Relaxed surfaces of CsAl5Sc9Ir8Pt4Te2 (Pmmm)

Miller indices refer to the conventional cell with roughly a = 4.4 Å, b = 4.4 Å, c = 28.0 Å. A slab's termination, or an adsorbate's site, needn't be the most stable one. Unless it was free, the lattice is the bulk crystal's, which may come from another functional.

A (001) slab (10 Al, 2 Cs, 16 Ir, 8 Pt, 18 Sc and 4 Te atoms), relaxed in r2SCAN:
58
Lattice="6.2135 0 0 -0.0043 6.2135 0 0 0 44.6653" pbc="T T F"
Cs -0.002 3.107 8.599
Te 0 0 10.566
Te 3.105 3.107 10.566
Sc 1.565 1.541 12.634
Sc 4.647 1.541 12.631
Sc 1.563 4.673 12.631
Sc 4.644 4.673 12.634
Pt -0.002 3.107 13.983
Pt 3.107 0 14.237
Pt 0 0 14.485
Pt 3.105 3.107 14.485
Sc 1.529 1.577 16.142
Sc 4.683 1.578 16.14
Sc 1.526 4.636 16.14
Sc 4.68 4.637 16.142
Ir 0 0 17.835
Ir 3.107 0 17.809
Ir 3.105 3.107 17.835
Ir -0.002 3.107 17.865
Al 1.555 1.551 19.297
Al 4.656 1.55 19.278
Al 1.553 4.663 19.278
Al 4.654 4.663 19.297
Ir 0 0 20.761
Ir 3.107 0 20.75
Ir -0.002 3.107 20.78
Ir 3.105 3.107 20.761
Al 1.552 1.553 22.333
Sc 4.659 1.553 22.333
Sc 1.55 4.66 22.333
Al 4.657 4.66 22.333
Ir 0 0 23.904
Ir 3.107 0 23.885
Ir -0.002 3.107 23.915
Ir 3.105 3.107 23.904
Al 1.55 1.556 25.368
Al 4.662 1.557 25.387
Al 1.547 4.657 25.387
Al 4.659 4.658 25.368
Ir 0 0 26.83
Ir 3.107 0 26.8
Ir 3.105 3.107 26.83
Ir -0.002 3.107 26.856
Sc 1.576 1.53 28.524
Sc 4.635 1.529 28.526
Sc 1.575 4.685 28.526
Sc 4.634 4.683 28.524
Pt 0 0 30.18
Pt 3.105 3.107 30.18
Pt -0.002 3.107 30.428
Pt 3.107 0 30.683
Sc 1.54 1.566 32.032
Sc 4.672 1.566 32.034
Sc 1.538 4.648 32.034
Sc 4.669 4.648 32.032
Te 0 0 34.099
Te 3.105 3.107 34.099
Cs 3.107 0 36.066
